Relaxed structures: Pnma NdScO3(101) on Pnma CsPbBr3(010)

1 cell of NdScO3(101) on 1 of CsPbBr3(010), with [010] along [001]; the film is strained by +4.9% and −0.8% in the plane and −2.0% along its normal. The learned potential PET-MAD placed the film on the substrate, for up to three pairs of terminations. DFT then relaxed up to 6 Å on each side of the interface, with the rest of the substrate held and the rest of the film rigid, and the same atoms of each slab alone.

The interface (24 Br, 8 Cs, 20 Nd, 60 O, 8 Pb and 20 Sc atoms), relaxed in r2SCAN+rVV10:
140
Lattice="7.9385 0 0 0 8.429 0 0 0 56" pbc="T T F"
Br 0.334 0.029 6.915
Br 3.622 4.257 6.92
Cs 7.91 3.66 7.202
Cs 4.011 7.874 7.202
Br 5.485 1.664 9.521
Br 6.424 5.88 9.524
Pb 3.96 4.213 9.842
Pb 0.011 8.424 9.838
Br 1.503 2.573 10.311
Br 2.468 6.785 10.311
Cs 3.791 0.582 12.873
Br 4.482 4.184 12.873
Cs 0.179 4.796 12.873
Br 7.426 8.398 12.873
Br 1.507 2.561 15.404
Br 2.463 6.776 15.404
Pb 0 0 15.813
Pb 3.969 4.215 15.813
Br 5.476 1.653 16.221
Br 6.432 5.868 16.221
Br 0.513 0.031 18.752
Cs 7.76 3.633 18.752
Br 3.457 4.245 18.752
Cs 4.148 7.847 18.752
Br 5.476 1.653 21.283
Br 6.432 5.868 21.283
Pb 0 0 21.691
Pb 3.969 4.215 21.691
Br 1.507 2.561 22.099
Br 2.463 6.776 22.099
Cs 3.851 0.618 24.498
Br 4.265 4.331 24.575
Cs 7.886 4.599 24.569
Br 7.651 8.169 24.776
Br 1.623 2.504 26.949
Br 5.866 2.071 27.171
Br 3.036 7.243 27.541
Pb 0.107 0.199 27.639
Pb 3.787 4.234 28.08
Br 7.513 5.809 28.355
O 3.672 2.086 29.729
O 2.198 4.502 29.777
Sc 1.665 2.417 29.932
O 5.2 4.501 29.889
Sc 5.709 2.321 29.96
Sc 1.844 6.557 30.046
Sc 5.524 6.578 30.126
O 1.398 0.181 30.304
O 7.649 2.689 30.333
O 5.907 0.18 30.385
O 3.67 6.784 30.77
Nd 3.66 0.568 31.668
Nd 3.668 4.379 31.724
O 1.11 6.143 31.849
O 2.074 2.646 31.905
O 5.239 2.616 31.924
O 6.261 6.186 31.884
Nd 7.658 0.009 32.021
Nd 7.628 4.181 32.158
O 7.634 1.964 33.3
O 2.135 0.144 33.531
O 5.173 0.14 33.558
O 3.668 5.814 33.597
Sc 1.663 2.223 33.9
Sc 5.661 2.214 33.9
Sc 1.675 6.466 33.853
Sc 5.658 6.479 33.868
O 1.226 4.344 34.202
O 6.102 4.344 34.199
O 7.64 7.146 34.153
O 3.66 2.521 34.422
Nd 3.665 0.175 35.554
Nd 3.663 4.528 35.648
O 1.155 1.853 35.829
O 6.172 1.85 35.828
O 2.201 6.728 35.847
O 5.126 6.726 35.847
Nd 7.633 4.054 36.03
Nd 7.634 8.402 36.12
O 7.634 6.119 37.163
O 5.229 4.216 37.449
O 3.664 1.595 37.473
O 2.099 4.217 37.451
Sc 1.679 2.099 37.806
Sc 5.648 2.097 37.806
Sc 1.68 6.317 37.808
Sc 5.648 6.314 37.807
O 7.632 2.602 38.141
O 1.261 8.413 38.165
O 6.068 8.411 38.165
O 3.663 6.511 38.45
Nd 3.665 4.223 39.491
Nd 3.663 0.147 39.585
O 2.201 2.347 39.785
O 5.126 2.345 39.784
O 1.155 5.902 39.766
O 6.172 5.899 39.765
Nd 7.633 8.103 39.967
Nd 7.634 4.021 40.058
O 7.634 1.738 41.101
O 3.664 5.643 41.41
O 2.099 8.265 41.388
O 5.229 8.264 41.387
Sc 1.68 1.936 41.745
Sc 5.648 1.933 41.745
Sc 1.679 6.147 41.744
Sc 5.648 6.146 41.743
O 1.261 4.032 42.102
O 6.068 4.031 42.102
O 7.632 6.65 42.078
O 3.663 2.131 42.387
Nd 3.665 4.239 43.53
Nd 3.667 8.279 43.486
O 1.198 1.496 43.736
O 6.129 1.488 43.733
O 2.101 6.46 43.738
O 5.225 6.454 43.737
Nd 7.631 3.832 43.95
Nd 7.639 8.032 44.045
O 2.139 3.938 45.335
O 5.194 3.934 45.325
O 7.635 5.86 45.301
O 3.664 1.201 45.464
Sc 5.658 1.844 45.701
Sc 1.666 1.851 45.709
Sc 1.736 6.031 45.786
Sc 5.594 6.031 45.786
O 7.63 2.385 46.051
O 3.664 6.442 46.222
O 1.341 8.133 46.17
O 5.995 8.132 46.165
Nd 3.655 0.091 47.434
Nd 3.665 4.051 47.454
O 2.171 2.151 47.695
O 5.179 2.171 47.697
O 1.529 5.596 47.812
O 5.806 5.577 47.806
Nd 7.635 7.143 47.895
Nd 7.599 2.613 48.323
O 7.613 0.651 49.021

The strained slab of Pnma NdScO3(101) alone (20 Nd, 60 O and 20 Sc atoms), relaxed in r2SCAN+rVV10:
100
Lattice="7.9385 0 0 0 8.429 0 0 0 33.6" pbc="T T F"
O 3.665 2.001 7.158
Sc 1.683 2.357 7.428
Sc 5.648 2.357 7.428
O 5.594 4.459 7.449
O 1.736 4.459 7.451
Sc 1.787 6.494 7.627
Sc 5.544 6.494 7.627
O 1.482 0.091 7.775
O 5.848 0.091 7.775
O 7.635 2.37 7.846
O 3.665 6.624 8.116
Nd 3.666 0.498 9.133
Nd 3.666 4.333 9.174
Nd 7.635 0.112 9.399
O 2.142 2.545 9.364
O 5.189 2.545 9.364
O 6.294 6.248 9.371
O 1.037 6.25 9.372
Nd 7.636 4.171 9.459
O 7.635 2.036 10.732
O 2.156 0.161 11.025
O 5.176 0.161 11.023
O 3.666 5.811 10.997
Sc 1.645 6.496 11.333
Sc 5.686 6.495 11.332
Sc 1.664 2.248 11.361
Sc 5.668 2.248 11.36
O 1.237 4.363 11.638
O 6.095 4.362 11.638
O 7.635 7.195 11.636
O 3.666 2.567 11.875
Nd 3.667 0.204 13.008
Nd 3.665 4.557 13.102
O 1.158 1.882 13.283
O 6.174 1.879 13.282
O 2.204 6.757 13.301
O 5.129 6.755 13.301
Nd 7.635 4.083 13.484
Nd 7.636 0.002 13.574
O 7.637 6.148 14.617
O 3.666 1.624 14.926
O 2.101 4.246 14.905
O 5.232 4.245 14.903
Sc 1.682 2.128 15.26
Sc 5.651 2.126 15.259
Sc 1.683 6.346 15.262
Sc 5.651 6.343 15.261
O 1.263 0.013 15.619
O 6.07 0.011 15.619
O 7.635 2.631 15.595
O 3.666 6.54 15.904
Nd 3.667 4.252 16.945
Nd 3.665 0.176 17.039
O 2.204 2.376 17.238
O 5.129 2.374 17.238
O 1.158 5.931 17.22
O 6.174 5.928 17.219
Nd 7.635 8.132 17.421
Nd 7.636 4.05 17.512
O 7.637 1.767 18.555
O 2.101 8.294 18.842
O 5.232 8.293 18.84
O 3.666 5.672 18.864
Sc 1.683 1.965 19.199
Sc 5.651 1.962 19.198
Sc 1.682 6.176 19.198
Sc 5.651 6.175 19.197
O 7.635 6.679 19.532
O 1.263 4.061 19.556
O 6.07 4.06 19.556
O 3.666 2.16 19.841
Nd 3.669 8.308 20.939
Nd 3.667 4.268 20.984
O 1.201 1.525 21.19
O 6.132 1.517 21.187
O 2.103 6.489 21.192
O 5.227 6.483 21.191
Nd 7.634 3.861 21.404
Nd 7.642 8.061 21.498
O 2.142 3.967 22.789
O 5.197 3.963 22.779
O 7.637 5.889 22.755
O 3.666 1.23 22.918
Sc 1.669 1.88 23.163
Sc 5.661 1.873 23.155
Sc 1.738 6.06 23.24
Sc 5.596 6.06 23.239
O 7.633 2.414 23.505
O 1.344 8.162 23.624
O 5.997 8.161 23.619
O 3.667 6.471 23.675
Nd 3.658 0.12 24.888
Nd 3.667 4.08 24.908
O 2.173 2.18 25.149
O 5.182 2.2 25.151
O 1.532 5.625 25.266
O 5.808 5.606 25.26
Nd 7.637 7.171 25.349
Nd 7.602 2.642 25.777
O 7.615 0.68 26.475

The interface (24 Br, 8 Cs, 20 Nd, 60 O, 8 Pb and 20 Sc atoms), relaxed in r2SCAN+rVV10:
140
Lattice="7.9385 0 0 0 8.429 0 0 0 56" pbc="T T F"
Br 0.334 0.029 7.17
Br 3.622 4.257 7.175
Cs 7.91 3.66 7.457
Cs 4.011 7.874 7.458
Br 5.485 1.664 9.777
Br 6.424 5.88 9.779
Pb 3.96 4.213 10.098
Pb 0.011 8.424 10.094
Br 1.503 2.573 10.567
Br 2.468 6.785 10.567
Cs 3.791 0.582 13.129
Br 4.482 4.184 13.129
Cs 0.179 4.796 13.129
Br 7.426 8.398 13.129
Br 1.507 2.561 15.66
Br 2.463 6.776 15.66
Pb 0 0 16.068
Pb 3.969 4.215 16.068
Br 5.476 1.653 16.477
Br 6.432 5.868 16.477
Br 0.513 0.031 19.007
Cs 7.76 3.633 19.007
Br 3.457 4.245 19.007
Cs 4.148 7.847 19.007
Br 5.476 1.653 21.538
Br 6.432 5.868 21.538
Pb 0 0 21.947
Pb 3.969 4.215 21.947
Br 1.507 2.561 22.355
Br 2.463 6.776 22.355
Cs 0.106 4.849 24.74
Cs 3.851 0.526 24.808
Br 7.539 0.041 24.885
Br 4.405 4.13 24.951
Br 2.279 6.653 27.317
Br 1.21 2.903 27.598
Pb 3.964 4.279 27.946
Br 6.476 5.73 28.051
Pb 0.143 0.132 28.312
Br 4.987 1.51 28.273
O 1.736 0.401 29.755
O 3.641 4.575 30.515
Nd 2.15 6.529 30.454
Nd 1.956 2.502 30.571
O 0.622 4.63 30.803
O 7.247 7.917 30.754
O 4.341 7.626 30.883
Nd 5.948 5.986 30.969
Nd 5.834 1.459 31.089
O 5.957 3.691 31.976
O 0.37 1.899 32.227
O 3.615 1.879 32.185
O 1.941 7.477 32.543
Sc 7.918 4.01 32.606
Sc 4.019 3.969 32.66
Sc 7.924 8.147 32.707
Sc 3.934 8.081 32.791
O 5.908 0.341 33.068
O 7.446 6.072 33.129
O 2.017 4.131 33.243
O 4.353 5.999 33.2
Nd 1.946 1.965 34.371
Nd 1.967 6.124 34.492
O 4.449 3.463 34.64
O 3.437 0.137 34.719
O 0.405 0.183 34.68
O 7.474 3.495 34.657
Nd 5.95 5.679 34.908
Nd 5.968 1.627 35.013
O 5.942 7.81 36.008
O 1.972 3.286 36.318
O 0.407 5.908 36.296
O 3.537 5.907 36.294
Sc 3.956 3.789 36.651
Sc 7.926 3.79 36.651
Sc 3.956 8.005 36.652
Sc 7.927 8.008 36.653
O 4.376 1.674 37.01
O 7.507 1.675 37.01
O 5.94 4.293 36.986
O 1.971 8.203 37.295
Nd 1.973 5.914 38.336
Nd 1.971 1.839 38.431
O 0.509 4.039 38.63
O 3.434 4.037 38.629
O 4.479 7.59 38.611
O 7.402 7.593 38.612
Nd 5.941 1.365 38.812
Nd 5.942 5.712 38.903
O 5.942 3.43 39.946
O 0.407 1.528 40.233
O 3.537 1.526 40.232
O 1.972 7.334 40.255
Sc 3.956 3.624 40.59
Sc 7.927 3.628 40.591
Sc 3.956 7.837 40.588
Sc 7.926 7.838 40.589
O 4.376 5.722 40.947
O 7.507 5.724 40.947
O 5.94 8.342 40.924
O 1.971 3.822 41.232
Nd 1.973 1.534 42.273
Nd 1.971 5.887 42.368
O 4.479 3.209 42.548
O 7.402 3.212 42.549
O 0.509 8.087 42.567
O 3.434 8.085 42.567
Nd 5.941 5.413 42.75
Nd 5.942 1.332 42.84
O 5.942 7.478 43.883
O 1.97 2.859 44.215
O 0.378 5.605 44.245
O 3.566 5.604 44.246
Sc 0.023 3.476 44.543
Sc 3.918 3.475 44.543
Sc 0.001 7.724 44.501
Sc 3.941 7.723 44.501
O 4.389 1.377 44.843
O 7.492 1.377 44.844
O 5.938 4.08 44.901
O 1.97 7.912 45.086
Nd 1.972 1.383 46.5
O 0.584 3.689 46.535
O 3.354 3.684 46.537
Nd 1.972 5.787 46.461
O 4.397 7.456 46.511
O 7.484 7.455 46.512
Nd 5.941 1.113 46.739
Nd 5.942 5.636 46.709
O 5.942 3.407 47.934
O 1.971 7.657 48.019
O 0.177 1.46 48.188
O 3.764 1.461 48.19
Sc 4.038 3.494 48.322
Sc 7.843 3.494 48.322
O 0.019 5.531 48.455
O 3.919 5.532 48.451
Sc 3.956 7.634 48.474
Sc 7.925 7.633 48.474
O 5.94 7.914 48.712

The strained slab of Pnma NdScO3(101) alone (20 Nd, 60 O and 20 Sc atoms), relaxed in r2SCAN+rVV10:
100
Lattice="7.9385 0 0 0 8.429 0 0 0 33.6" pbc="T T F"
O 1.953 0.959 7.218
Nd 1.949 7.388 7.976
Nd 1.962 2.866 8.345
O 0.213 4.521 8.429
O 3.719 4.523 8.43
O 4.425 7.857 8.546
O 7.436 7.855 8.546
Nd 5.918 5.963 8.84
Nd 5.941 1.493 8.852
O 5.931 3.644 9.873
O 0.357 1.917 10.021
O 3.557 1.918 10.028
O 1.959 7.617 10.213
Sc 3.989 4.011 10.407
Sc 7.871 4.016 10.403
Sc 3.941 8.181 10.511
Sc 7.914 8.172 10.516
O 5.929 0.43 10.795
O 4.426 6.096 10.903
O 7.435 6.096 10.905
O 1.961 4.2 10.964
Nd 1.958 2.003 12.096
Nd 1.963 6.221 12.23
O 4.42 3.523 12.433
O 7.445 3.521 12.433
O 0.478 0.144 12.454
O 3.439 0.139 12.454
Nd 5.93 5.717 12.685
Nd 5.932 1.705 12.776
O 5.932 7.854 13.766
O 1.962 3.33 14.075
O 0.396 5.952 14.053
O 3.527 5.951 14.052
Sc 3.946 3.833 14.408
Sc 7.915 3.834 14.409
Sc 3.946 8.049 14.409
Sc 7.916 8.052 14.41
O 5.93 4.337 14.743
O 4.366 1.718 14.767
O 7.497 1.719 14.767
O 1.961 8.247 15.052
Nd 1.962 5.958 16.093
Nd 1.96 1.883 16.188
O 0.499 4.082 16.387
O 3.424 4.081 16.386
O 4.469 7.634 16.368
O 7.391 7.637 16.369
Nd 5.93 1.409 16.57
Nd 5.931 5.756 16.66
O 5.932 3.474 17.703
O 0.396 1.571 17.991
O 3.527 1.57 17.989
O 1.962 7.378 18.012
Sc 3.946 3.668 18.347
Sc 7.916 3.672 18.348
Sc 3.946 7.881 18.345
Sc 7.915 7.882 18.346
O 4.366 5.766 18.704
O 7.497 5.768 18.705
O 5.93 8.386 18.681
O 1.961 3.866 18.989
Nd 1.962 1.577 20.031
Nd 1.96 5.931 20.125
O 4.469 3.253 20.305
O 7.391 3.256 20.306
O 0.499 8.131 20.324
O 3.424 8.129 20.324
Nd 5.93 5.457 20.507
Nd 5.931 1.375 20.597
O 5.932 7.522 21.64
O 1.96 2.903 21.972
O 0.368 5.649 22.002
O 3.556 5.648 22.003
Sc 0.013 3.52 22.3
Sc 3.908 3.518 22.3
Sc 3.931 7.767 22.258
Sc 7.929 7.768 22.259
O 4.379 1.42 22.6
O 7.482 1.421 22.602
O 5.928 4.124 22.658
O 1.96 7.956 22.843
Nd 1.962 5.831 24.218
Nd 1.962 1.427 24.257
O 0.574 3.733 24.293
O 3.344 3.728 24.294
O 4.387 7.5 24.268
O 7.473 7.499 24.269
Nd 5.931 1.157 24.496
Nd 5.932 5.68 24.466
O 5.932 3.451 25.692
O 1.961 7.701 25.776
O 0.167 1.504 25.945
O 3.754 1.504 25.947
Sc 4.028 3.538 26.079
Sc 7.833 3.538 26.079
O 0.009 5.575 26.212
O 3.909 5.575 26.208
Sc 3.945 7.678 26.231
Sc 7.915 7.677 26.231
O 5.93 7.958 26.469

The interface (24 Br, 8 Cs, 20 Nd, 60 O, 8 Pb and 20 Sc atoms), relaxed in r2SCAN+rVV10:
140
Lattice="7.9385 0 0 0 8.429 0 0 0 56" pbc="T T F"
Br 0.334 0.029 6.726
Br 3.622 4.257 6.73
Cs 7.91 3.66 7.013
Cs 4.011 7.874 7.013
Br 5.485 1.664 9.332
Br 6.424 5.88 9.334
Pb 0.011 8.424 9.649
Pb 3.96 4.213 9.653
Br 1.503 2.573 10.122
Br 2.468 6.785 10.122
Cs 3.791 0.582 12.684
Br 4.482 4.184 12.684
Cs 0.179 4.796 12.684
Br 7.426 8.398 12.684
Br 1.507 2.561 15.215
Br 2.463 6.776 15.215
Pb 0 0 15.623
Pb 3.969 4.215 15.623
Br 5.476 1.653 16.032
Br 6.432 5.868 16.032
Br 0.513 0.031 18.563
Cs 7.76 3.633 18.563
Br 3.457 4.245 18.563
Cs 4.148 7.847 18.563
Br 5.476 1.653 21.094
Br 6.432 5.868 21.094
Pb 0 0 21.502
Pb 3.969 4.215 21.502
Br 1.507 2.561 21.91
Br 2.463 6.776 21.91
Cs 3.805 0.578 24.279
Br 4.946 3.988 24.379
Cs 0.454 4.907 24.448
Br 7.429 8.389 24.41
Br 2.613 6.724 26.723
Br 2.153 2.654 27.009
Pb 4.48 4.549 27.073
Br 7.349 5.339 28.036
Pb 6.492 8.158 28.816
Br 5.33 2.573 29.067
O 3.7 8.071 29.531
O 0.773 8.216 29.513
Nd 2.378 1.475 29.797
Nd 2.195 6.241 29.77
O 2.302 3.876 30.52
O 6.287 8.371 31.105
O 4.41 5.811 31.198
O 0.24 5.87 31.322
Sc 4.268 3.817 31.432
Sc 4.311 7.922 31.436
Sc 0.384 3.836 31.491
Sc 0.326 8.014 31.536
O 0.738 1.716 31.77
O 3.895 1.669 31.829
O 2.3 7.572 31.816
O 6.307 3.583 32.005
Nd 6.275 5.803 33.058
Nd 6.252 1.496 33.154
O 0.911 4.143 33.377
O 3.776 4.164 33.364
O 4.769 7.587 33.428
O 7.688 7.706 33.446
Nd 2.323 1.99 33.596
Nd 2.345 6.105 33.653
O 2.308 8.363 34.744
O 4.709 1.783 34.987
O 7.831 1.797 34.997
O 6.281 4.406 35.022
Sc 0.327 3.903 35.355
Sc 4.296 3.902 35.355
Sc 0.327 8.116 35.356
Sc 4.297 8.113 35.357
O 2.311 3.398 35.69
O 0.747 6.018 35.714
O 3.878 6.017 35.714
O 6.281 7.918 35.999
Nd 6.282 1.778 37.04
Nd 6.28 5.853 37.135
O 0.85 0.102 37.315
O 3.772 0.099 37.316
O 4.819 3.653 37.334
O 7.744 3.655 37.333
Nd 2.311 6.327 37.516
Nd 2.312 1.98 37.607
O 2.313 4.262 38.65
O 4.716 6.164 38.937
O 7.847 6.165 38.936
O 6.281 0.358 38.959
Sc 0.327 4.068 39.294
Sc 4.297 4.064 39.294
Sc 0.327 8.284 39.292
Sc 4.296 8.282 39.293
O 2.311 7.779 39.627
O 0.747 1.97 39.651
O 3.878 1.968 39.651
O 6.281 3.87 39.936
Nd 6.282 6.158 40.977
Nd 6.28 1.805 41.072
O 0.85 4.483 41.252
O 3.772 4.48 41.253
O 4.819 8.034 41.271
O 7.744 8.036 41.27
Nd 2.311 2.279 41.454
Nd 2.312 6.36 41.544
O 2.313 0.214 42.587
O 4.716 2.116 42.875
O 7.847 2.117 42.873
O 6.281 4.738 42.896
Sc 0.327 0.019 43.231
Sc 4.297 0.016 43.232
Sc 0.327 4.236 43.23
Sc 4.296 4.234 43.23
O 2.311 3.731 43.565
O 3.878 6.349 43.589
O 0.747 6.351 43.588
O 6.281 8.184 43.781
Nd 6.281 1.891 45.058
Nd 6.282 6.226 45.053
O 0.678 0.54 45.178
O 3.946 0.541 45.178
O 4.808 3.974 45.255
O 7.753 3.979 45.254
Nd 2.314 2.218 45.484
Nd 2.311 6.45 45.481
O 6.28 0.28 46.844
O 2.312 4.388 46.814
O 4.657 6.336 46.921
O 7.907 6.336 46.923
Sc 0.248 4.218 47.143
Sc 4.376 4.218 47.145
O 2.311 8.047 47.172
Sc 0.418 0.103 47.255
Sc 4.205 0.102 47.254
O 0.304 2.213 47.433
O 4.315 2.213 47.436
O 6.278 4.232 48.244
Nd 6.282 6.675 48.793
Nd 6.281 1.781 48.9
O 4.87 8.383 49.176
O 7.687 8.386 49.176

The strained slab of Pnma NdScO3(101) alone (20 Nd, 60 O and 20 Sc atoms), relaxed in r2SCAN+rVV10:
100
Lattice="7.9385 0 0 0 8.429 0 0 0 33.6" pbc="T T F"
O 0.915 8.091 7
O 3.757 8.09 7.001
Nd 2.336 6.276 7.328
Nd 2.336 1.327 7.481
O 2.336 3.79 7.884
O 0.334 5.799 8.67
O 4.338 5.799 8.671
Sc 0.25 7.915 8.904
Sc 4.422 7.914 8.904
O 6.305 0.017 9.015
Sc 0.448 3.816 8.976
Sc 4.223 3.816 8.976
O 0.732 1.693 9.289
O 3.94 1.692 9.289
O 6.305 3.622 9.341
O 2.336 7.699 9.283
Nd 6.305 1.635 10.628
Nd 6.306 5.78 10.609
O 0.897 4.1 10.862
O 3.775 4.099 10.862
O 0.018 7.386 10.95
O 4.654 7.385 10.95
Nd 2.336 1.904 11.12
Nd 2.336 6.168 11.125
O 2.336 8.331 12.301
O 4.733 1.716 12.48
O 7.877 1.717 12.479
O 6.305 4.325 12.528
Sc 0.351 3.822 12.861
Sc 4.321 3.821 12.862
Sc 0.351 8.035 12.863
Sc 4.322 8.032 12.864
O 2.335 3.318 13.197
O 0.771 5.937 13.221
O 3.902 5.936 13.221
O 6.305 7.837 13.506
Nd 6.306 1.697 14.547
Nd 6.304 5.772 14.641
O 0.874 0.021 14.821
O 3.797 0.018 14.822
O 4.843 3.572 14.841
O 7.768 3.574 14.84
Nd 2.336 6.246 15.023
Nd 2.337 1.899 15.114
O 2.337 4.181 16.156
O 4.74 6.083 16.444
O 7.871 6.085 16.442
O 6.305 0.277 16.466
Sc 0.351 3.987 16.8
Sc 4.322 3.983 16.801
Sc 0.351 8.203 16.799
Sc 4.321 8.201 16.799
O 2.335 7.698 17.134
O 0.771 1.889 17.158
O 3.902 1.887 17.158
O 6.305 3.789 17.443
Nd 6.306 6.077 18.484
Nd 6.304 1.724 18.579
O 0.874 4.402 18.759
O 3.797 4.399 18.76
O 4.843 7.953 18.778
O 7.768 7.955 18.777
Nd 2.336 2.198 18.96
Nd 2.337 6.279 19.051
O 2.337 0.133 20.094
O 4.74 2.035 20.381
O 7.871 2.036 20.38
O 6.305 4.657 20.403
Sc 0.351 4.155 20.736
Sc 4.321 4.153 20.737
Sc 0.351 8.367 20.738
Sc 4.322 8.364 20.739
O 2.335 3.65 21.072
O 0.771 6.27 21.095
O 3.902 6.268 21.096
O 6.305 8.103 21.287
Nd 6.306 1.81 22.565
Nd 6.306 6.145 22.56
O 0.702 0.459 22.685
O 3.97 0.46 22.685
O 4.832 3.893 22.761
O 7.777 3.898 22.761
Nd 2.339 2.137 22.991
Nd 2.336 6.369 22.988
O 2.336 4.307 24.321
O 6.304 0.199 24.351
O 4.681 6.255 24.428
O 7.931 6.255 24.43
Sc 0.272 4.137 24.65
Sc 4.4 4.137 24.651
O 2.335 7.967 24.679
Sc 0.442 0.022 24.762
Sc 4.229 0.021 24.761
O 0.328 2.132 24.94
O 4.34 2.132 24.943
O 6.302 4.151 25.751
Nd 6.306 6.594 26.3
Nd 6.305 1.7 26.406
O 4.894 8.302 26.683
O 7.711 8.305 26.683
